Relaxed structures from a DFT study of CH4 adsorbed on β-Si3N4(0001) with 6.0 OH and 6.0 NH per nm²

They can include metastable forms and reference structures, such as a clean host or a free molecule. Learned potentials proposed many of the starting structures, and made any amorphous part.

A slab (CH40N60O9Si45), relaxed in r2SCAN+rVV10 with the first 60 atoms held:
155
Lattice="13.1581 0 0 -6.5791 11.3953 0 0 0 25" pbc="T T F"
H 10.907 0.976 5
H 6.859 1.361 5
H 1.971 1.461 5
H 4.328 4.775 5
H 0.28 5.159 5
H 8.55 5.26 5
H -2.251 8.573 5
H 6.859 8.957 5
H 1.971 9.058 5
H 4.546 1.866 5.36
H -0.657 2.727 5.36
H 9.268 3.005 5.359
H -2.033 5.664 5.36
H 5.922 6.525 5.36
H 2.689 6.803 5.359
H 4.546 9.463 5.36
H -0.657 10.323 5.36
H -3.89 10.602 5.359
N 8.772 0 6.197
Si 10.487 0.212 6.197
Si 7.731 1.379 6.197
Si 1.52 2.207 6.197
N -0.203 2.392 6.197
N 4.609 2.426 6.197
N 8.752 2.779 6.197
N 2.193 3.798 6.197
Si 3.908 4.011 6.197
Si 1.152 5.177 6.197
Si 8.099 6.006 6.197
N -1.97 6.225 6.197
N 6.376 6.191 6.197
N 2.173 6.577 6.197
N -4.386 7.597 6.197
Si -2.672 7.809 6.197
Si 7.731 8.975 6.197
Si 1.52 9.804 6.197
N -0.203 9.989 6.197
N 4.609 10.023 6.197
N -4.406 10.375 6.197
N 4.386 0 7.649
N 10.985 1.02 7.649
N 1.97 1.372 7.649
N 6.782 1.406 7.649
Si 5.059 1.591 7.649
Si -1.152 2.42 7.649
Si 9.251 3.586 7.649
N -2.193 3.799 7.649
N 4.406 4.818 7.649
N 0.203 5.205 7.649
N 8.549 5.171 7.649
Si -1.52 5.389 7.649
Si 5.427 6.218 7.649
Si 2.672 7.384 7.649
N 4.386 7.597 7.649
N -2.173 8.617 7.649
N 1.97 8.969 7.649
N 6.782 9.003 7.649
Si 5.059 9.188 7.649
Si -1.152 10.017 7.649
Si -3.908 11.183 7.649
N 8.772 0 9.12
Si 10.492 0.199 9.099
Si 7.74 1.391 9.099
Si 1.504 2.209 9.099
N -0.222 2.398 9.101
N 4.613 2.408 9.1
N 8.766 2.792 9.101
N 2.192 3.798 9.12
Si 3.913 3.996 9.098
Si 1.16 5.189 9.099
Si 8.084 6.008 9.099
N -1.966 6.206 9.101
N 6.359 6.196 9.099
N 2.186 6.589 9.099
N -4.386 7.597 9.12
Si -2.665 7.795 9.099
Si 7.74 8.988 9.098
Si 1.504 9.807 9.098
N -0.221 9.995 9.1
N 4.613 10.006 9.099
N -4.392 10.388 9.1
N 1.943 1.376 10.55
N 6.799 1.428 10.55
N 4.417 4.792 10.548
N -2.163 8.591 10.55
N 1.942 8.972 10.548
N 6.799 9.026 10.548
N 10.995 0.994 10.551
Si 5.079 1.587 10.564
Si -1.165 2.405 10.567
Si 9.244 3.605 10.567
N 0.221 5.227 10.551
N 8.521 5.175 10.551
Si -1.5 5.386 10.567
Si 5.413 6.204 10.562
Si 2.666 7.404 10.562
Si 5.079 9.183 10.562
Si -1.165 10.002 10.564
Si -3.914 11.202 10.564
N 4.386 0 10.664
N -2.193 3.799 10.668
N 4.386 7.597 10.658
Si 10.469 0.217 12.016
Si 7.731 1.358 12.017
Si 1.538 2.218 12.017
N -0.166 2.417 11.972
N 4.57 2.445 11.971
N 8.755 2.733 11.972
Si 3.892 4.021 12.016
Si 1.156 5.16 12.016
Si 8.112 6.018 12.016
N -2.01 6.245 11.972
N 6.409 6.221 11.967
N 2.183 6.533 11.967
Si -2.69 7.819 12.017
Si 7.73 8.957 12.016
Si 1.536 9.812 12.016
N -0.168 10.013 11.971
N 4.566 10.037 11.967
N -4.403 10.332 11.971
N 2.195 3.799 12.141
N -4.388 7.599 12.141
N 2.192 11.393 12.141
H 4.107 1.825 12.635
H 9.517 2.651 12.645
H -0.475 3.118 12.645
H -2.462 5.626 12.645
H 2.951 6.444 12.632
H 6.102 6.931 12.632
H 4.105 9.416 12.632
H -3.634 10.241 12.635
H -0.473 10.724 12.635
H 1.87 0.444 13.258
O 10.921 1.071 13.328
O 6.753 1.315 13.322
O 2.064 1.392 13.322
H 11.835 1.39 13.273
H 6.028 1.957 13.258
H 8.444 4.249 13.273
O 4.346 4.89 13.32
O 0.19 5.124 13.328
H 5.263 5.199 13.253
O 8.625 5.2 13.328
H -0.542 5.756 13.273
H 1.87 8.036 13.253
O -2.238 8.688 13.322
O 6.75 8.915 13.32
H -1.32 8.994 13.257
O 2.062 8.985 13.32
H 6.024 9.556 13.253
H -2.192 3.797 13.992
C -2.193 3.8 15.082
H 10.107 3.233 15.437
H -1.273 3.342 15.438
H -2.256 4.828 15.433

A slab (CH40N60O9Si45), relaxed in r2SCAN+rVV10 with the first 60 atoms held:
155
Lattice="13.1581 0 0 -6.5791 11.3953 0 0 0 25" pbc="T T F"
H 10.907 0.976 5
H 6.859 1.361 5
H 1.971 1.461 5
H 4.328 4.775 5
H 0.28 5.159 5
H 8.55 5.26 5
H -2.251 8.573 5
H 6.859 8.957 5
H 1.971 9.058 5
H 4.546 1.866 5.36
H -0.657 2.727 5.36
H 9.268 3.005 5.359
H -2.033 5.664 5.36
H 5.922 6.525 5.36
H 2.689 6.803 5.359
H 4.546 9.463 5.36
H -0.657 10.323 5.36
H -3.89 10.602 5.359
N 8.772 0 6.197
Si 10.487 0.212 6.197
Si 7.731 1.379 6.197
Si 1.52 2.207 6.197
N -0.203 2.392 6.197
N 4.609 2.426 6.197
N 8.752 2.779 6.197
N 2.193 3.798 6.197
Si 3.908 4.011 6.197
Si 1.152 5.177 6.197
Si 8.099 6.006 6.197
N -1.97 6.225 6.197
N 6.376 6.191 6.197
N 2.173 6.577 6.197
N -4.386 7.597 6.197
Si -2.672 7.809 6.197
Si 7.731 8.975 6.197
Si 1.52 9.804 6.197
N -0.203 9.989 6.197
N 4.609 10.023 6.197
N -4.406 10.375 6.197
N 4.386 0 7.649
N 10.985 1.02 7.649
N 1.97 1.372 7.649
N 6.782 1.406 7.649
Si 5.059 1.591 7.649
Si -1.152 2.42 7.649
Si 9.251 3.586 7.649
N -2.193 3.799 7.649
N 4.406 4.818 7.649
N 0.203 5.205 7.649
N 8.549 5.171 7.649
Si -1.52 5.389 7.649
Si 5.427 6.218 7.649
Si 2.672 7.384 7.649
N 4.386 7.597 7.649
N -2.173 8.617 7.649
N 1.97 8.969 7.649
N 6.782 9.003 7.649
Si 5.059 9.188 7.649
Si -1.152 10.017 7.649
Si -3.908 11.183 7.649
N 8.772 0 9.119
Si 10.493 0.198 9.098
Si 7.74 1.391 9.098
Si 1.504 2.21 9.098
N -0.221 2.398 9.1
N 4.613 2.409 9.099
N 8.766 2.791 9.1
N 2.193 3.799 9.119
Si 3.913 3.997 9.099
Si 1.161 5.19 9.098
Si 8.083 6.008 9.098
N -1.966 6.207 9.1
N 6.357 6.196 9.101
N 2.187 6.59 9.101
N -4.387 7.597 9.119
Si -2.666 7.795 9.098
Si 7.739 8.987 9.098
Si 1.505 9.806 9.098
N -0.22 9.994 9.099
N 4.614 10.005 9.101
N -4.393 10.388 9.099
N 10.995 0.995 10.549
N 1.942 1.375 10.548
N 6.799 1.429 10.548
N 0.22 5.226 10.549
N 8.522 5.175 10.549
N -2.162 8.591 10.548
Si 5.079 1.586 10.561
Si -1.165 2.405 10.564
Si 9.244 3.605 10.564
N 4.416 4.792 10.551
Si -1.5 5.386 10.564
Si 5.415 6.203 10.567
Si 2.664 7.403 10.567
N 1.942 8.973 10.551
N 6.8 9.026 10.551
Si 5.079 9.185 10.566
Si -1.166 10.002 10.561
Si -3.913 11.202 10.561
N 4.386 0 10.658
N -2.193 3.799 10.664
N 4.386 7.597 10.667
Si 10.468 0.223 12.017
Si 7.73 1.361 12.016
Si 1.536 2.216 12.016
N -0.168 2.417 11.97
N 4.566 2.44 11.966
N 8.756 2.735 11.97
Si 3.89 4.016 12.016
Si 1.152 5.156 12.017
Si 8.116 6.017 12.017
N -2.009 6.243 11.97
N 6.413 6.216 11.972
N 2.177 6.532 11.972
Si -2.687 7.819 12.016
Si 7.735 8.958 12.016
Si 1.532 9.817 12.016
N -0.17 10.02 11.967
N 4.568 10.043 11.971
N -4.396 10.331 11.967
N 8.771 0.002 12.14
N 2.192 3.796 12.14
N -4.384 7.597 12.14
H 4.104 1.819 12.631
H 9.524 2.644 12.634
H -0.473 3.128 12.634
H -2.473 5.623 12.634
H 2.939 6.448 12.644
H 6.105 6.92 12.643
H 4.114 9.425 12.643
H -3.627 10.242 12.631
H -0.477 10.73 12.631
H 1.869 0.439 13.253
O 10.921 1.092 13.322
O 6.75 1.319 13.32
O 2.061 1.388 13.32
H 11.84 1.397 13.256
H 6.024 1.96 13.253
H 8.448 4.242 13.256
O 4.342 4.87 13.328
O 0.173 5.114 13.322
H 5.256 5.189 13.273
O 8.643 5.19 13.321
H -0.551 5.756 13.256
H 1.864 8.047 13.272
O -2.232 8.688 13.32
O 6.77 8.923 13.328
H -1.315 8.996 13.253
O 2.045 8.998 13.328
H 6.037 9.555 13.273
H 4.388 7.597 13.988
C 4.39 7.601 15.077
H 3.534 7.034 15.436
H 5.311 7.146 15.433
H 4.326 8.629 15.428

A slab (CH40N60O9Si45), relaxed in r2SCAN+rVV10 with the first 60 atoms held:
155
Lattice="13.1581 0 0 -6.5791 11.3953 0 0 0 25" pbc="T T F"
H 10.907 0.976 5
H 6.859 1.361 5
H 1.971 1.461 5
H 4.328 4.775 5
H 0.28 5.159 5
H 8.55 5.26 5
H -2.251 8.573 5
H 6.859 8.957 5
H 1.971 9.058 5
H 4.546 1.866 5.36
H -0.657 2.727 5.36
H 9.268 3.005 5.359
H -2.033 5.664 5.36
H 5.922 6.525 5.36
H 2.689 6.803 5.359
H 4.546 9.463 5.36
H -0.657 10.323 5.36
H -3.89 10.602 5.359
N 8.772 0 6.197
Si 10.487 0.212 6.197
Si 7.731 1.379 6.197
Si 1.52 2.207 6.197
N -0.203 2.392 6.197
N 4.609 2.426 6.197
N 8.752 2.779 6.197
N 2.193 3.798 6.197
Si 3.908 4.011 6.197
Si 1.152 5.177 6.197
Si 8.099 6.006 6.197
N -1.97 6.225 6.197
N 6.376 6.191 6.197
N 2.173 6.577 6.197
N -4.386 7.597 6.197
Si -2.672 7.809 6.197
Si 7.731 8.975 6.197
Si 1.52 9.804 6.197
N -0.203 9.989 6.197
N 4.609 10.023 6.197
N -4.406 10.375 6.197
N 4.386 0 7.649
N 10.985 1.02 7.649
N 1.97 1.372 7.649
N 6.782 1.406 7.649
Si 5.059 1.591 7.649
Si -1.152 2.42 7.649
Si 9.251 3.586 7.649
N -2.193 3.799 7.649
N 4.406 4.818 7.649
N 0.203 5.205 7.649
N 8.549 5.171 7.649
Si -1.52 5.389 7.649
Si 5.427 6.218 7.649
Si 2.672 7.384 7.649
N 4.386 7.597 7.649
N -2.173 8.617 7.649
N 1.97 8.969 7.649
N 6.782 9.003 7.649
Si 5.059 9.188 7.649
Si -1.152 10.017 7.649
Si -3.908 11.183 7.649
N 8.772 0 9.119
Si 10.492 0.199 9.098
Si 7.74 1.391 9.098
Si 1.504 2.209 9.098
N -0.222 2.397 9.101
N 4.613 2.408 9.1
N 8.766 2.792 9.101
N 2.193 3.798 9.119
Si 3.913 3.996 9.098
Si 1.161 5.189 9.098
Si 8.084 6.008 9.098
N -1.966 6.207 9.1
N 6.358 6.195 9.099
N 2.187 6.589 9.099
N -4.386 7.597 9.119
Si -2.666 7.795 9.098
Si 7.74 8.988 9.098
Si 1.504 9.806 9.098
N -0.221 9.994 9.1
N 4.613 10.006 9.099
N -4.393 10.389 9.1
N 10.995 0.994 10.549
N 6.8 1.429 10.55
N 4.416 4.793 10.549
N 0.22 5.227 10.55
N 8.521 5.175 10.55
N -2.163 8.591 10.55
N 1.942 8.972 10.548
N 6.799 9.025 10.549
N 1.941 1.376 10.55
Si 5.079 1.587 10.564
Si -1.165 2.405 10.565
Si 9.244 3.605 10.565
Si -1.5 5.386 10.565
Si 5.414 6.203 10.562
Si 2.666 7.404 10.562
Si 5.079 9.184 10.562
Si -1.165 10.002 10.564
Si -3.915 11.202 10.565
N 4.386 0 10.664
N -2.193 3.799 10.664
N 4.386 7.597 10.66
Si 10.469 0.22 12.015
Si 7.732 1.359 12.017
Si 1.535 2.219 12.017
N -0.168 2.419 11.971
N 4.569 2.445 11.97
N 8.757 2.734 11.971
Si 3.891 4.021 12.016
Si 1.154 5.159 12.015
Si 8.113 6.017 12.015
N -2.011 6.244 11.97
N 6.41 6.219 11.968
N 2.181 6.533 11.967
Si -2.689 7.819 12.017
Si 7.73 8.956 12.016
Si 1.536 9.813 12.016
N -0.167 10.014 11.97
N 4.567 10.039 11.968
N -4.402 10.331 11.97
N 2.194 3.799 12.14
N -4.387 7.597 12.141
N 2.192 11.394 12.139
H 4.107 1.825 12.635
H 9.522 2.65 12.641
H -0.48 3.123 12.64
H -2.467 5.621 12.637
H 2.949 6.443 12.633
H 6.104 6.929 12.633
H 4.105 9.419 12.632
H -3.635 10.242 12.636
H -0.473 10.724 12.635
H 1.866 0.445 13.259
O 10.916 1.08 13.325
O 6.753 1.315 13.322
O 2.061 1.393 13.322
H 11.831 1.397 13.276
H 6.029 1.959 13.258
H 8.439 4.243 13.262
O 4.344 4.89 13.32
O 0.185 5.12 13.325
H 5.262 5.196 13.256
O 8.631 5.192 13.323
H -0.546 5.755 13.273
H 1.869 8.038 13.256
O -2.237 8.688 13.322
O 6.75 8.914 13.32
H -1.318 8.993 13.258
O 2.063 8.986 13.32
H 6.026 9.556 13.255
H 10.596 4.303 14.747
H -1.025 3.502 15.166
H 10.583 2.684 15.486
C -2.064 3.644 15.457
H -2.097 4.108 16.441

A slab (CH40N60O9Si45), relaxed in r2SCAN+rVV10 with the first 60 atoms held:
155
Lattice="13.1581 0 0 -6.5791 11.3953 0 0 0 25" pbc="T T F"
H 10.907 0.976 5
H 6.859 1.361 5
H 1.971 1.461 5
H 4.328 4.775 5
H 0.28 5.159 5
H 8.55 5.26 5
H -2.251 8.573 5
H 6.859 8.957 5
H 1.971 9.058 5
H 4.546 1.866 5.36
H -0.657 2.727 5.36
H 9.268 3.005 5.359
H -2.033 5.664 5.36
H 5.922 6.525 5.36
H 2.689 6.803 5.359
H 4.546 9.463 5.36
H -0.657 10.323 5.36
H -3.89 10.602 5.359
N 8.772 0 6.197
Si 10.487 0.212 6.197
Si 7.731 1.379 6.197
Si 1.52 2.207 6.197
N -0.203 2.392 6.197
N 4.609 2.426 6.197
N 8.752 2.779 6.197
N 2.193 3.798 6.197
Si 3.908 4.011 6.197
Si 1.152 5.177 6.197
Si 8.099 6.006 6.197
N -1.97 6.225 6.197
N 6.376 6.191 6.197
N 2.173 6.577 6.197
N -4.386 7.597 6.197
Si -2.672 7.809 6.197
Si 7.731 8.975 6.197
Si 1.52 9.804 6.197
N -0.203 9.989 6.197
N 4.609 10.023 6.197
N -4.406 10.375 6.197
N 4.386 0 7.649
N 10.985 1.02 7.649
N 1.97 1.372 7.649
N 6.782 1.406 7.649
Si 5.059 1.591 7.649
Si -1.152 2.42 7.649
Si 9.251 3.586 7.649
N -2.193 3.799 7.649
N 4.406 4.818 7.649
N 0.203 5.205 7.649
N 8.549 5.171 7.649
Si -1.52 5.389 7.649
Si 5.427 6.218 7.649
Si 2.672 7.384 7.649
N 4.386 7.597 7.649
N -2.173 8.617 7.649
N 1.97 8.969 7.649
N 6.782 9.003 7.649
Si 5.059 9.188 7.649
Si -1.152 10.017 7.649
Si -3.908 11.183 7.649
N 8.772 0 9.119
Si 10.492 0.198 9.098
Si 7.74 1.391 9.098
Si 1.504 2.209 9.098
N -0.221 2.397 9.1
N 4.614 2.409 9.1
N 8.766 2.791 9.1
N 2.192 3.798 9.118
Si 3.913 3.997 9.098
Si 1.161 5.189 9.098
Si 8.083 6.008 9.098
N -1.966 6.207 9.1
N 6.358 6.195 9.101
N 2.187 6.589 9.1
N -4.386 7.597 9.12
Si -2.666 7.796 9.098
Si 7.74 8.988 9.098
Si 1.505 9.806 9.098
N -0.221 9.994 9.1
N 4.613 10.005 9.1
N -4.392 10.388 9.1
N 10.995 0.995 10.549
N 1.943 1.375 10.548
N 6.8 1.429 10.549
N 4.414 4.794 10.55
N 0.219 5.227 10.548
N 8.523 5.175 10.549
N -2.163 8.592 10.549
N 1.943 8.973 10.549
N 6.799 9.025 10.549
Si 5.079 1.588 10.564
Si -1.165 2.405 10.564
Si 9.244 3.605 10.564
Si -1.501 5.386 10.564
Si 5.415 6.202 10.566
Si 2.665 7.402 10.564
Si 5.079 9.184 10.565
Si -1.164 10.002 10.564
Si -3.913 11.201 10.563
N 4.387 0.001 10.663
N -2.193 3.798 10.664
N 4.386 7.596 10.665
Si 10.469 0.222 12.016
Si 7.731 1.359 12.017
Si 1.536 2.216 12.015
N -0.168 2.416 11.97
N 4.57 2.446 11.971
N 8.757 2.734 11.97
Si 3.889 4.021 12.016
Si 1.151 5.156 12.015
Si 8.116 6.016 12.015
N -2.011 6.244 11.97
N 6.414 6.213 11.967
N 2.175 6.532 11.97
Si -2.689 7.82 12.017
Si 7.731 8.957 12.017
Si 1.538 9.814 12.016
N -0.166 10.015 11.97
N 4.568 10.042 11.97
N -4.399 10.33 11.967
N 8.772 0 12.142
N 2.191 3.797 12.136
N -4.386 7.597 12.144
H 4.107 1.826 12.635
H 9.526 2.643 12.634
H -0.472 3.127 12.634
H -2.473 5.624 12.634
H 2.943 6.441 12.636
H 4.108 9.421 12.636
H -3.631 10.241 12.633
H -0.472 10.725 12.635
H 6.096 6.898 12.652
H 1.87 0.441 13.255
O 10.922 1.092 13.321
O 6.751 1.317 13.321
O 2.064 1.39 13.319
H 11.841 1.398 13.255
H 6.026 1.959 13.253
H 8.45 4.239 13.252
O 4.315 4.885 13.331
O 0.172 5.112 13.32
H 5.239 5.175 13.334
O 8.644 5.188 13.32
H -0.551 5.756 13.257
H 1.869 8.038 13.255
O -2.235 8.688 13.321
O 6.755 8.927 13.323
H -1.316 8.994 13.256
O 2.064 8.986 13.32
H 6.031 9.568 13.254
H 5.199 7.13 15.025
H 6.746 6.238 15.053
C 5.894 6.568 15.646
H 5.382 5.707 16.072
H 6.255 7.215 16.442
